Relaxed structures from a DFT study of SiF3N(CH3)2 adsorbed on Si-terminated Mo3Si(110)

They can include metastable forms and reference structures, such as a clean host or a free molecule. Learned potentials proposed many of the starting structures, and made any amorphous part.

A slab (C2F3H6Mo48NSi25), relaxed in rev-vdW-DF2 with the first 32 atoms held:
85
Lattice="11.9807 0 0 -3.9936 11.2955 0 0 0 25" pbc="T T F"
Si 5.99 0 6
Si 9.984 1.412 6
Si 1.997 2.824 6
Si 5.99 4.236 6
Si -1.997 5.648 6
Si 1.997 7.06 6
Si 5.99 8.472 6
Si -1.997 9.884 6
Mo 0.499 0.706 6.865
Mo 3.494 0.706 6.865
Mo -0.499 3.53 6.865
Mo 8.486 3.53 6.865
Mo 4.493 6.354 6.865
Mo 7.488 6.354 6.865
Mo 0.499 9.178 6.865
Mo 3.494 9.178 6.865
Mo 7.987 0.706 7.729
Mo 5.99 2.118 7.729
Mo 3.994 3.53 7.729
Mo 1.997 4.942 7.729
Mo 0 6.354 7.729
Mo -1.997 7.766 7.729
Mo 7.987 9.178 7.729
Mo 5.99 10.589 7.729
Mo 1.498 2.118 8.594
Mo 10.483 2.118 8.594
Mo 6.489 4.942 8.594
Mo 9.485 4.942 8.594
Mo 2.496 7.766 8.594
Mo 5.491 7.766 8.594
Mo -1.498 10.589 8.594
Mo 1.498 10.589 8.594
Si 0.008 0.013 9.438
Si 3.984 1.398 9.437
Si 7.998 2.838 9.438
Si -0.011 4.221 9.439
Si 4.005 5.661 9.437
Si 7.977 7.046 9.438
Si 0.009 8.486 9.437
Si 3.984 9.87 9.441
Mo 9.424 0.62 10.322
Mo 6.55 0.789 10.315
Mo 5.433 3.444 10.317
Mo 2.554 3.613 10.315
Mo 1.439 6.271 10.311
Mo -1.437 6.438 10.317
Mo -2.558 9.094 10.317
Mo 6.547 9.262 10.319
Mo 1.996 0.707 11.162
Mo -0.001 2.117 11.164
Mo 9.984 3.529 11.165
Mo 7.989 4.944 11.163
Mo 5.99 6.354 11.162
Mo 3.99 7.763 11.167
Mo 1.996 9.175 11.167
Mo -0.001 10.588 11.16
Mo 4.443 2.054 12.103
Mo 7.534 2.182 12.105
Mo 0.467 4.894 12.103
Mo 3.538 5.008 12.097
Mo 8.445 7.7 12.106
Mo -0.45 7.831 12.101
Mo 4.445 10.524 12.112
Mo 7.535 10.656 12.105
Si 6.029 0.072 12.68
Si 9.938 1.347 12.692
Si 2.04 2.89 12.687
Si 5.947 4.171 12.684
Si -1.947 5.711 12.689
Si 1.957 7.004 12.706
Si 6.042 8.535 12.686
Si -2.04 9.821 12.687
H 3.584 5.428 14.852
H 4.443 6.966 15.133
H 1.155 5.308 15.188
F 3.537 9.452 15.269
N 2.34 7.036 15.413
F 0.935 9.339 15.4
C 3.626 6.329 15.496
C 1.213 6.194 15.844
H 0.265 6.741 15.751
Si 2.294 8.682 15.877
H 3.843 5.995 16.526
H 1.342 5.853 16.886
F 2.36 8.886 17.453

A slab (C2F3H6Mo48NSi25), relaxed in rev-vdW-DF2 with the first 32 atoms held:
85
Lattice="11.9807 0 0 -3.9936 11.2955 0 0 0 25" pbc="T T F"
Si 5.99 0 6
Si 9.984 1.412 6
Si 1.997 2.824 6
Si 5.99 4.236 6
Si -1.997 5.648 6
Si 1.997 7.06 6
Si 5.99 8.472 6
Si -1.997 9.884 6
Mo 0.499 0.706 6.865
Mo 3.494 0.706 6.865
Mo -0.499 3.53 6.865
Mo 8.486 3.53 6.865
Mo 4.493 6.354 6.865
Mo 7.488 6.354 6.865
Mo 0.499 9.178 6.865
Mo 3.494 9.178 6.865
Mo 7.987 0.706 7.729
Mo 5.99 2.118 7.729
Mo 3.994 3.53 7.729
Mo 1.997 4.942 7.729
Mo 0 6.354 7.729
Mo -1.997 7.766 7.729
Mo 7.987 9.178 7.729
Mo 5.99 10.589 7.729
Mo 1.498 2.118 8.594
Mo 10.483 2.118 8.594
Mo 6.489 4.942 8.594
Mo 9.485 4.942 8.594
Mo 2.496 7.766 8.594
Mo 5.491 7.766 8.594
Mo -1.498 10.589 8.594
Mo 1.498 10.589 8.594
Si 0.01 0.016 9.442
Si 3.985 1.397 9.44
Si 7.997 2.838 9.438
Si -0.011 4.222 9.437
Si 4.004 5.661 9.441
Si 7.978 7.047 9.437
Si 0.009 8.487 9.438
Si 3.985 9.871 9.438
Mo 9.428 0.622 10.32
Mo 6.551 0.79 10.316
Mo 5.431 3.446 10.316
Mo 2.555 3.612 10.312
Mo 1.44 6.272 10.312
Mo -1.44 6.441 10.316
Mo -2.557 9.096 10.317
Mo 6.55 9.262 10.32
Mo 2 0.713 11.171
Mo 0.007 2.123 11.172
Mo 9.986 3.531 11.162
Mo 7.986 4.941 11.161
Mo 5.99 6.355 11.163
Mo 3.994 7.766 11.163
Mo 1.997 9.177 11.162
Mo 0.001 10.593 11.165
Mo 4.444 2.061 12.109
Mo 7.53 2.185 12.102
Mo 0.459 4.88 12.09
Mo 3.523 4.982 12.102
Mo 8.437 7.699 12.105
Mo -0.449 7.829 12.102
Mo 4.444 10.521 12.106
Mo 7.531 10.649 12.107
Si 6.036 0.065 12.685
Si 9.93 1.346 12.686
Si 2.029 2.876 12.728
Si 5.944 4.175 12.684
Si -1.952 5.712 12.684
Si 1.954 6.994 12.686
Si 6.033 8.533 12.692
Si -2.04 9.81 12.682
H 0.348 0.926 14.671
H -0.383 3.251 14.734
H 2.014 0.496 15.122
N 1.577 2.576 15.13
H 0.767 4.542 15.187
C 1.177 1.168 15.354
F 4.223 2.031 15.356
C 0.457 3.507 15.399
F 3.44 4.516 15.574
Si 3.084 3.004 15.868
H 0.847 1.006 16.395
H 0.119 3.436 16.448
F 3.019 2.842 17.446

A slab (C2F3H6Mo48NSi25), relaxed in rev-vdW-DF2 with the first 32 atoms held:
85
Lattice="11.9807 0 0 -3.9936 11.2955 0 0 0 25" pbc="T T F"
Si 5.99 0 6
Si 9.984 1.412 6
Si 1.997 2.824 6
Si 5.99 4.236 6
Si -1.997 5.648 6
Si 1.997 7.06 6
Si 5.99 8.472 6
Si -1.997 9.884 6
Mo 0.499 0.706 6.865
Mo 3.494 0.706 6.865
Mo -0.499 3.53 6.865
Mo 8.486 3.53 6.865
Mo 4.493 6.354 6.865
Mo 7.488 6.354 6.865
Mo 0.499 9.178 6.865
Mo 3.494 9.178 6.865
Mo 7.987 0.706 7.729
Mo 5.99 2.118 7.729
Mo 3.994 3.53 7.729
Mo 1.997 4.942 7.729
Mo 0 6.354 7.729
Mo -1.997 7.766 7.729
Mo 7.987 9.178 7.729
Mo 5.99 10.589 7.729
Mo 1.498 2.118 8.594
Mo 10.483 2.118 8.594
Mo 6.489 4.942 8.594
Mo 9.485 4.942 8.594
Mo 2.496 7.766 8.594
Mo 5.491 7.766 8.594
Mo -1.498 10.589 8.594
Mo 1.498 10.589 8.594
Si 0.01 0.015 9.439
Si 3.984 1.399 9.438
Si 7.997 2.838 9.438
Si -0.009 4.221 9.438
Si 4.003 5.661 9.441
Si 7.978 7.045 9.437
Si 0.01 8.485 9.437
Si 3.983 9.87 9.437
Mo 9.425 0.621 10.317
Mo 6.548 0.792 10.317
Mo 5.431 3.447 10.319
Mo 2.557 3.616 10.322
Mo 1.44 6.269 10.315
Mo -1.436 6.438 10.317
Mo -2.555 9.095 10.315
Mo 6.548 9.261 10.311
Mo 1.997 0.707 11.164
Mo 0.001 2.118 11.165
Mo 9.983 3.527 11.163
Mo 7.987 4.942 11.162
Mo 5.992 6.358 11.168
Mo 3.996 7.768 11.167
Mo 1.998 9.179 11.16
Mo -0.001 10.59 11.162
Mo 4.446 2.051 12.105
Mo 7.536 2.179 12.106
Mo 0.454 4.877 12.105
Mo 3.54 5.008 12.112
Mo 8.439 7.703 12.097
Mo -0.455 7.834 12.103
Mo 4.448 10.521 12.1
Mo 7.522 10.636 12.103
Si 6.035 0.061 12.687
Si 9.941 1.344 12.689
Si 2.042 2.889 12.692
Si 5.948 4.166 12.686
Si -1.95 5.71 12.684
Si 1.942 6.999 12.68
Si 6.029 8.528 12.705
Si -2.045 9.821 12.687
H 8.067 7.546 14.854
H 6.919 6.21 15.133
H 7.343 9.869 15.183
F 4.269 6.209 15.269
N 6.129 8.161 15.412
F 3.484 8.692 15.402
C 7.235 7.197 15.496
H 5.691 10.211 15.748
C 6.532 9.51 15.841
Si 4.568 7.64 15.878
H 7.623 7.109 16.527
H 6.897 9.508 16.883
F 4.4 7.507 17.453

A slab (C2F3H6Mo48NSi25), relaxed in rev-vdW-DF2 with the first 32 atoms held:
85
Lattice="11.9807 0 0 -3.9936 11.2955 0 0 0 25" pbc="T T F"
Si 5.99 0 6
Si 9.984 1.412 6
Si 1.997 2.824 6
Si 5.99 4.236 6
Si -1.997 5.648 6
Si 1.997 7.06 6
Si 5.99 8.472 6
Si -1.997 9.884 6
Mo 0.499 0.706 6.865
Mo 3.494 0.706 6.865
Mo -0.499 3.53 6.865
Mo 8.486 3.53 6.865
Mo 4.493 6.354 6.865
Mo 7.488 6.354 6.865
Mo 0.499 9.178 6.865
Mo 3.494 9.178 6.865
Mo 7.987 0.706 7.729
Mo 5.99 2.118 7.729
Mo 3.994 3.53 7.729
Mo 1.997 4.942 7.729
Mo 0 6.354 7.729
Mo -1.997 7.766 7.729
Mo 7.987 9.178 7.729
Mo 5.99 10.589 7.729
Mo 1.498 2.118 8.594
Mo 10.483 2.118 8.594
Mo 6.489 4.942 8.594
Mo 9.485 4.942 8.594
Mo 2.496 7.766 8.594
Mo 5.491 7.766 8.594
Mo -1.498 10.589 8.594
Mo 1.498 10.589 8.594
Si 0.01 0.014 9.437
Si 3.983 1.399 9.437
Si 7.997 2.839 9.439
Si -0.01 4.223 9.438
Si 4.003 5.662 9.438
Si 7.978 7.045 9.438
Si 0.01 8.485 9.441
Si 3.985 9.869 9.437
Mo 9.425 0.624 10.315
Mo 6.548 0.789 10.311
Mo 5.432 3.445 10.318
Mo 2.555 3.616 10.317
Mo 1.438 6.271 10.319
Mo -1.437 6.44 10.322
Mo -2.554 9.093 10.315
Mo 6.551 9.261 10.317
Mo 1.998 0.708 11.16
Mo -0.001 2.118 11.162
Mo 9.984 3.532 11.164
Mo 7.987 4.942 11.165
Mo 5.989 6.351 11.163
Mo 3.994 7.766 11.162
Mo 1.998 9.182 11.168
Mo 0.002 10.592 11.167
Mo 4.448 2.05 12.101
Mo 7.522 2.165 12.103
Mo 0.452 4.875 12.105
Mo 3.542 5.003 12.106
Mo 8.441 7.701 12.105
Mo -0.454 7.832 12.111
Mo 4.445 10.526 12.097
Mo 7.532 10.658 12.103
Si 6.031 0.057 12.705
Si 9.936 1.349 12.687
Si 2.041 2.886 12.687
Si 5.947 4.167 12.689
Si -1.951 5.713 12.692
Si 1.954 6.991 12.687
Si 6.037 8.534 12.684
Si -2.051 9.823 12.68
H 4.05 10.294 14.848
H 2.849 9.011 15.146
H 7.42 1.354 15.175
F 0.212 9.115 15.297
F 3.516 0.332 15.393
N 2.145 10.994 15.42
C 3.21 9.985 15.501
C 6.6 1.031 15.841
H 5.788 1.766 15.754
Si 0.563 10.542 15.888
H 3.603 9.887 16.528
H 6.973 1.017 16.88
F 0.384 10.439 17.465
